Relaxed structures: I4/mmm BaO2(001) on R-3m GeSb2Te4(0001)

8 cells of BaO2(001) on 7 of GeSb2Te4(0001), with [010] along [10-10]; the film is strained by −1.7% and −2.7% in the plane and +1.3% along its normal. The learned potential PET-MAD placed the film on the substrate, for up to three pairs of terminations. DFT then relaxed up to 6 Å on each side of the interface, with the rest of the substrate held and the rest of the film rigid, and the same atoms of each slab alone.

The interface (48 Ba, 14 Ge, 96 O, 28 Sb and 56 Te atoms), relaxed in r2SCAN+rVV10:
242
Lattice="0 7.3783 0 -14.9094 -3.6891 0 0 0 60.48" pbc="T T F"
Te -14.908 -1.229 7.203
Te -10.648 -1.229 7.203
Te -6.388 -1.229 7.203
Te -12.777 2.46 7.203
Te -8.518 2.46 7.203
Te -4.258 2.46 7.203
Te -2.128 6.149 7.203
Sb -12.774 -2.457 8.902
Sb -14.904 1.232 8.902
Sb -10.644 1.232 8.902
Sb -6.384 1.232 8.902
Sb -2.124 1.232 8.902
Sb -8.514 4.921 8.902
Sb -4.254 4.921 8.902
Te -12.778 0.002 10.913
Te -8.518 0.002 10.913
Te -4.258 0.002 10.913
Te 0.001 0.002 10.913
Te -10.648 3.692 10.913
Te -6.388 3.692 10.913
Te -2.129 3.692 10.913
Ge -10.65 -1.23 12.569
Ge -6.39 -1.23 12.569
Ge -12.78 2.459 12.569
Ge -8.52 2.459 12.569
Ge -4.26 2.459 12.569
Ge 0 2.459 12.569
Ge -2.13 6.149 12.569
Te -12.78 -2.459 14.258
Te -10.65 1.23 14.258
Te -6.39 1.23 14.258
Te -2.13 1.23 14.258
Te -8.52 4.919 14.258
Te -4.26 4.919 14.258
Te 0 4.919 14.258
Sb -12.78 0 16.267
Sb -8.52 0 16.267
Sb -4.26 0 16.267
Sb 0 0 16.267
Sb -10.65 3.689 16.267
Sb -6.39 3.689 16.267
Sb -2.13 3.689 16.267
Te -10.65 -1.23 17.967
Te -6.39 -1.23 17.967
Te -12.78 2.459 17.967
Te -8.52 2.459 17.967
Te -4.26 2.459 17.967
Te 0 2.459 17.967
Te -2.13 6.149 17.967
Te -12.78 -2.459 20.922
Te -10.65 1.23 20.922
Te -6.39 1.23 20.922
Te -2.13 1.23 20.922
Te -8.52 4.919 20.922
Te -4.26 4.919 20.922
Te 0 4.919 20.922
Sb -12.78 0 22.622
Sb -8.52 0 22.622
Sb -4.26 0 22.622
Sb 0 0 22.622
Sb -10.65 3.689 22.622
Sb -6.39 3.689 22.622
Sb -2.13 3.689 22.622
Te -10.65 -1.23 24.63
Te -6.39 -1.23 24.63
Te -12.78 2.459 24.63
Te -8.52 2.459 24.63
Te -4.26 2.459 24.63
Te 0 2.459 24.63
Te -2.13 6.149 24.63
Ge -12.78 -2.459 26.319
Ge -10.65 1.23 26.319
Ge -6.39 1.23 26.319
Ge -2.13 1.23 26.319
Ge -8.52 4.919 26.319
Ge -4.26 4.919 26.319
Ge 0 4.919 26.319
Te -12.78 0.011 27.994
Te -8.52 0.012 27.993
Te -4.261 0.01 27.996
Te -0.001 0.008 28.003
Te -10.65 3.694 28.009
Te -6.39 3.695 28.006
Te -2.13 3.698 27.999
Sb -10.655 -1.195 30.025
Sb -6.371 -1.198 30.021
Sb -12.764 2.482 29.996
Sb -8.525 2.482 29.993
Sb -4.284 2.483 30.001
Sb -0.024 2.489 30.016
Sb -2.103 6.175 30.008
Te -12.783 -2.434 31.686
Te -10.649 1.255 31.719
Te -6.389 1.253 31.715
Te -2.132 1.254 31.7
Te -8.517 4.946 31.683
Te -4.254 4.944 31.693
Te 0.001 4.943 31.709
O -14.251 -0.566 34.554
O -10.523 -0.567 34.556
O -6.796 -0.567 34.555
O -3.068 -0.565 34.553
O -14.249 3.127 34.553
O -10.523 3.13 34.554
O -6.797 3.129 34.554
O -3.07 3.126 34.553
Ba -12.384 -2.408 35.344
Ba -12.389 1.282 35.305
Ba -8.659 1.282 35.302
Ba -4.929 1.281 35.311
Ba -1.2 1.281 35.328
Ba -8.661 4.97 35.348
Ba -4.936 4.97 35.338
Ba -1.209 4.97 35.319
O -14.249 -0.56 36.044
O -10.523 -0.557 36.047
O -6.798 -0.558 36.046
O -3.07 -0.562 36.044
O -14.251 3.122 36.044
O -10.523 3.119 36.045
O -6.796 3.12 36.045
O -3.068 3.124 36.043
O -12.386 -2.407 38.006
O -12.388 1.282 38.003
O -8.659 1.282 38.003
O -4.931 1.282 38.004
O -1.204 1.282 38.005
O -8.66 4.971 38.006
O -4.933 4.971 38.005
O -1.206 4.971 38.004
Ba -14.251 -0.561 38.742
Ba -10.523 -0.56 38.742
Ba -6.796 -0.56 38.743
Ba -3.068 -0.562 38.742
Ba -14.251 3.125 38.742
Ba -10.523 3.124 38.742
Ba -6.796 3.125 38.742
Ba -3.068 3.126 38.742
O -12.387 -2.407 39.485
O -12.387 1.282 39.485
O -8.66 1.282 39.485
O -4.932 1.282 39.485
O -1.205 1.282 39.485
O -8.66 4.971 39.485
O -4.932 4.971 39.485
O -1.205 4.971 39.485
O -14.251 -0.562 41.444
O -10.524 -0.562 41.444
O -6.796 -0.562 41.444
O -3.069 -0.562 41.444
O -14.251 3.127 41.444
O -10.524 3.127 41.444
O -6.796 3.127 41.444
O -3.069 3.127 41.444
Ba -12.387 -2.407 42.191
Ba -12.387 1.282 42.191
Ba -8.66 1.282 42.191
Ba -4.933 1.282 42.191
Ba -1.205 1.282 42.191
Ba -8.66 4.971 42.191
Ba -4.933 4.971 42.191
Ba -1.205 4.971 42.191
O -14.251 -0.562 42.936
O -10.523 -0.562 42.936
O -6.796 -0.562 42.936
O -3.069 -0.562 42.936
O -14.251 3.127 42.936
O -10.523 3.127 42.936
O -6.796 3.127 42.936
O -3.069 3.127 42.936
O -12.387 -2.407 44.896
O -12.387 1.282 44.896
O -8.66 1.282 44.896
O -4.933 1.282 44.896
O -1.205 1.282 44.896
O -8.66 4.971 44.896
O -4.933 4.971 44.896
O -1.205 4.971 44.896
Ba -14.251 -0.562 45.642
Ba -10.524 -0.562 45.642
Ba -6.796 -0.562 45.642
Ba -3.069 -0.562 45.642
Ba -14.251 3.127 45.642
Ba -10.524 3.127 45.642
Ba -6.796 3.127 45.642
Ba -3.069 3.127 45.642
O -12.387 -2.407 46.388
O -12.387 1.282 46.388
O -8.66 1.282 46.388
O -4.932 1.282 46.388
O -1.205 1.282 46.388
O -8.66 4.971 46.388
O -4.932 4.971 46.388
O -1.205 4.971 46.388
O -14.251 -0.562 48.347
O -10.524 -0.562 48.347
O -6.796 -0.562 48.347
O -3.069 -0.562 48.347
O -14.251 3.127 48.347
O -10.524 3.127 48.347
O -6.796 3.127 48.347
O -3.069 3.127 48.347
Ba -12.389 -2.412 49.08
Ba -12.389 1.278 49.08
Ba -8.662 1.277 49.08
Ba -4.935 1.277 49.08
Ba -1.207 1.277 49.08
Ba -8.662 4.967 49.08
Ba -4.935 4.967 49.08
Ba -1.207 4.967 49.08
O -14.252 -0.561 49.826
O -10.525 -0.561 49.826
O -6.797 -0.561 49.826
O -3.07 -0.561 49.826
O -14.252 3.128 49.826
O -10.525 3.128 49.826
O -6.797 3.128 49.826
O -3.07 3.128 49.826
O -12.392 -2.415 51.764
O -12.392 1.274 51.764
O -8.664 1.274 51.764
O -4.937 1.274 51.764
O -1.21 1.274 51.764
O -8.664 4.963 51.764
O -4.937 4.963 51.764
O -1.21 4.963 51.764
Ba -14.254 -0.575 52.499
Ba -10.527 -0.575 52.499
Ba -6.8 -0.575 52.499
Ba -3.072 -0.575 52.499
Ba -14.254 3.114 52.499
Ba -10.527 3.114 52.499
Ba -6.8 3.114 52.499
Ba -3.072 3.114 52.499
O -12.389 -2.416 53.257
O -12.389 1.273 53.257
O -8.662 1.273 53.257
O -4.935 1.273 53.257
O -1.207 1.273 53.257
O -8.662 4.962 53.257
O -4.935 4.962 53.257
O -1.207 4.962 53.257

The strained slab of I4/mmm BaO2(001) alone (48 Ba and 96 O atoms), relaxed in r2SCAN+rVV10:
144
Lattice="0 7.3783 0 -14.9094 -3.6891 0 0 0 32" pbc="T T F"
O -14.251 -0.562 6.646
O -10.524 -0.562 6.646
O -6.796 -0.562 6.646
O -3.069 -0.562 6.646
O -14.251 3.127 6.646
O -10.524 3.127 6.646
O -6.796 3.127 6.646
O -3.069 3.127 6.646
Ba -12.387 -2.408 7.416
Ba -12.388 1.281 7.415
Ba -8.66 1.281 7.416
Ba -4.933 1.281 7.415
Ba -1.205 1.281 7.415
Ba -8.66 4.97 7.414
Ba -4.933 4.97 7.415
Ba -1.206 4.97 7.416
O -14.251 -0.562 8.137
O -10.524 -0.562 8.137
O -6.797 -0.562 8.137
O -3.069 -0.562 8.137
O -14.251 3.127 8.137
O -10.524 3.127 8.137
O -6.797 3.128 8.137
O -3.069 3.127 8.137
O -12.387 -2.402 10.09
O -12.386 1.287 10.09
O -8.659 1.287 10.09
O -4.932 1.287 10.089
O -1.204 1.287 10.09
O -8.659 4.976 10.089
O -4.932 4.976 10.09
O -1.204 4.976 10.09
Ba -14.25 -0.559 10.829
Ba -10.523 -0.559 10.829
Ba -6.796 -0.559 10.829
Ba -3.068 -0.559 10.829
Ba -14.25 3.13 10.829
Ba -10.523 3.13 10.829
Ba -6.795 3.13 10.829
Ba -3.068 3.13 10.829
O -12.386 -2.402 11.57
O -12.386 1.287 11.57
O -8.658 1.287 11.57
O -4.931 1.287 11.57
O -1.204 1.287 11.57
O -8.658 4.976 11.57
O -4.931 4.976 11.57
O -1.204 4.976 11.57
O -14.25 -0.557 13.529
O -10.522 -0.557 13.529
O -6.795 -0.557 13.529
O -3.068 -0.557 13.529
O -14.25 3.132 13.529
O -10.522 3.132 13.529
O -6.795 3.132 13.529
O -3.068 3.132 13.529
Ba -12.386 -2.401 14.275
Ba -12.386 1.288 14.275
Ba -8.659 1.288 14.275
Ba -4.931 1.288 14.275
Ba -1.204 1.288 14.275
Ba -8.659 4.977 14.275
Ba -4.931 4.977 14.275
Ba -1.204 4.977 14.275
O -14.249 -0.557 15.021
O -10.522 -0.557 15.021
O -6.795 -0.557 15.021
O -3.067 -0.557 15.021
O -14.249 3.132 15.021
O -10.522 3.132 15.021
O -6.795 3.132 15.021
O -3.067 3.132 15.021
O -12.386 -2.402 16.98
O -12.386 1.288 16.98
O -8.659 1.288 16.98
O -4.931 1.288 16.98
O -1.204 1.288 16.98
O -8.659 4.977 16.98
O -4.931 4.977 16.98
O -1.204 4.977 16.98
Ba -14.25 -0.557 17.727
Ba -10.523 -0.557 17.727
Ba -6.795 -0.557 17.727
Ba -3.068 -0.557 17.727
Ba -14.25 3.132 17.727
Ba -10.523 3.132 17.727
Ba -6.795 3.132 17.727
Ba -3.068 3.132 17.727
O -12.386 -2.402 18.472
O -12.386 1.287 18.472
O -8.658 1.287 18.472
O -4.931 1.287 18.472
O -1.204 1.287 18.472
O -8.658 4.976 18.472
O -4.931 4.976 18.472
O -1.204 4.976 18.472
O -14.25 -0.557 20.432
O -10.522 -0.557 20.432
O -6.795 -0.557 20.432
O -3.068 -0.557 20.432
O -14.25 3.132 20.432
O -10.522 3.132 20.432
O -6.795 3.132 20.432
O -3.068 3.132 20.432
Ba -12.388 -2.406 21.165
Ba -12.388 1.283 21.165
Ba -8.661 1.283 21.165
Ba -4.933 1.283 21.165
Ba -1.206 1.283 21.165
Ba -8.661 4.972 21.165
Ba -4.933 4.972 21.165
Ba -1.206 4.972 21.165
O -14.251 -0.556 21.911
O -10.524 -0.556 21.911
O -6.796 -0.556 21.911
O -3.069 -0.556 21.911
O -14.251 3.134 21.911
O -10.524 3.133 21.911
O -6.796 3.133 21.911
O -3.069 3.134 21.911
O -12.39 -2.41 23.849
O -12.39 1.279 23.849
O -8.663 1.279 23.849
O -4.936 1.279 23.849
O -1.208 1.279 23.849
O -8.663 4.968 23.849
O -4.936 4.968 23.849
O -1.208 4.968 23.849
Ba -14.253 -0.57 24.584
Ba -10.526 -0.569 24.584
Ba -6.798 -0.57 24.584
Ba -3.071 -0.57 24.584
Ba -14.253 3.12 24.584
Ba -10.526 3.12 24.584
Ba -6.798 3.12 24.584
Ba -3.071 3.12 24.584
O -12.388 -2.411 25.342
O -12.388 1.278 25.342
O -8.661 1.278 25.342
O -4.933 1.278 25.342
O -1.206 1.278 25.342
O -8.661 4.967 25.342
O -4.933 4.967 25.342
O -1.206 4.967 25.342
